Relaxed crystal structures

Li3Ba2AgBi4 (P-4m2), relaxed in r2SCAN+rVV10:
{"group": "P-4m2", "cell": {"a": 4.849, "c": 11.836}, "sites": [["Li", "1a", 0, 0, 0], ["Li", "2g", 0, 0.5, 0.3657], ["Ba", "2g", 0, 0.5, 0.7597], ["Ag", "1b", 0.5, 0.5, 0], ["Bi", "1c", 0.5, 0.5, 0.5], ["Bi", "1d", 0, 0, 0.5], ["Bi", "2g", 0, 0.5, 0.1345]]}

Ba9Bi4H (I4/m), relaxed in r2SCAN+rVV10:
{"group": "I4/m", "cell": {"a": 14.417, "c": 5.487}, "sites": [["Ba", "2a", 0, 0, 0], ["Ba", "8h", 0.1053, 0.3741, 0], ["Ba", "8h", 0.3069, 0.5985, 0], ["Bi", "8h", 0.1013, 0.7735, 0], ["H", "2b", 0, 0, 0.5]]}

Ba3Pt4Bi4 (Immm), relaxed in r2SCAN+rVV10:
{"group": "Immm", "cell": {"a": 4.845, "b": 4.893, "c": 26.734}, "sites": [["Ba", "2a", 0, 0, 0], ["Ba", "4j", 0.5, 0, 0.1432], ["Pt", "4i", 0, 0, 0.45], ["Pt", "4j", 0.5, 0, 0.3009], ["Bi", "4i", 0, 0, 0.2498], ["Bi", "4j", 0.5, 0, 0.4035]]}

Ba3Pt4Bi4 (Imm2), relaxed in r2SCAN+rVV10:
{"group": "Imm2", "cell": {"a": 4.896, "b": 26.701, "c": 4.852}, "sites": [["Ba", "2a", 0, 0, 0.062], ["Ba", "4d", 0, 0.1433, 0.5099], ["Pt", "4d", 0, 0.4498, 0.0077], ["Pt", "4d", 0, 0.3009, 0.51], ["Bi", "4d", 0, 0.2498, 0.0098], ["Bi", "4d", 0, 0.4036, 0.5073]]}

BaGaBi2 (I4/mmm), relaxed in r2SCAN+rVV10:
{"group": "I4/mmm", "cell": {"a": 4.864, "c": 22.13}, "sites": [["Ba", "4e", 0, 0, 0.1189], ["Ga", "4d", 0, 0.5, 0.25], ["Bi", "4c", 0, 0.5, 0], ["Bi", "4e", 0, 0, 0.3209]]}

Ba2MgAg3Bi4 (P-4m2), relaxed in r2SCAN+rVV10:
{"group": "P-4m2", "cell": {"a": 4.925, "c": 12.104}, "sites": [["Ba", "2g", 0, 0.5, 0.2562], ["Mg", "1a", 0, 0, 0], ["Ag", "1b", 0.5, 0.5, 0], ["Ag", "2g", 0, 0.5, 0.6326], ["Bi", "1c", 0.5, 0.5, 0.5], ["Bi", "1d", 0, 0, 0.5], ["Bi", "2g", 0, 0.5, 0.8641]]}
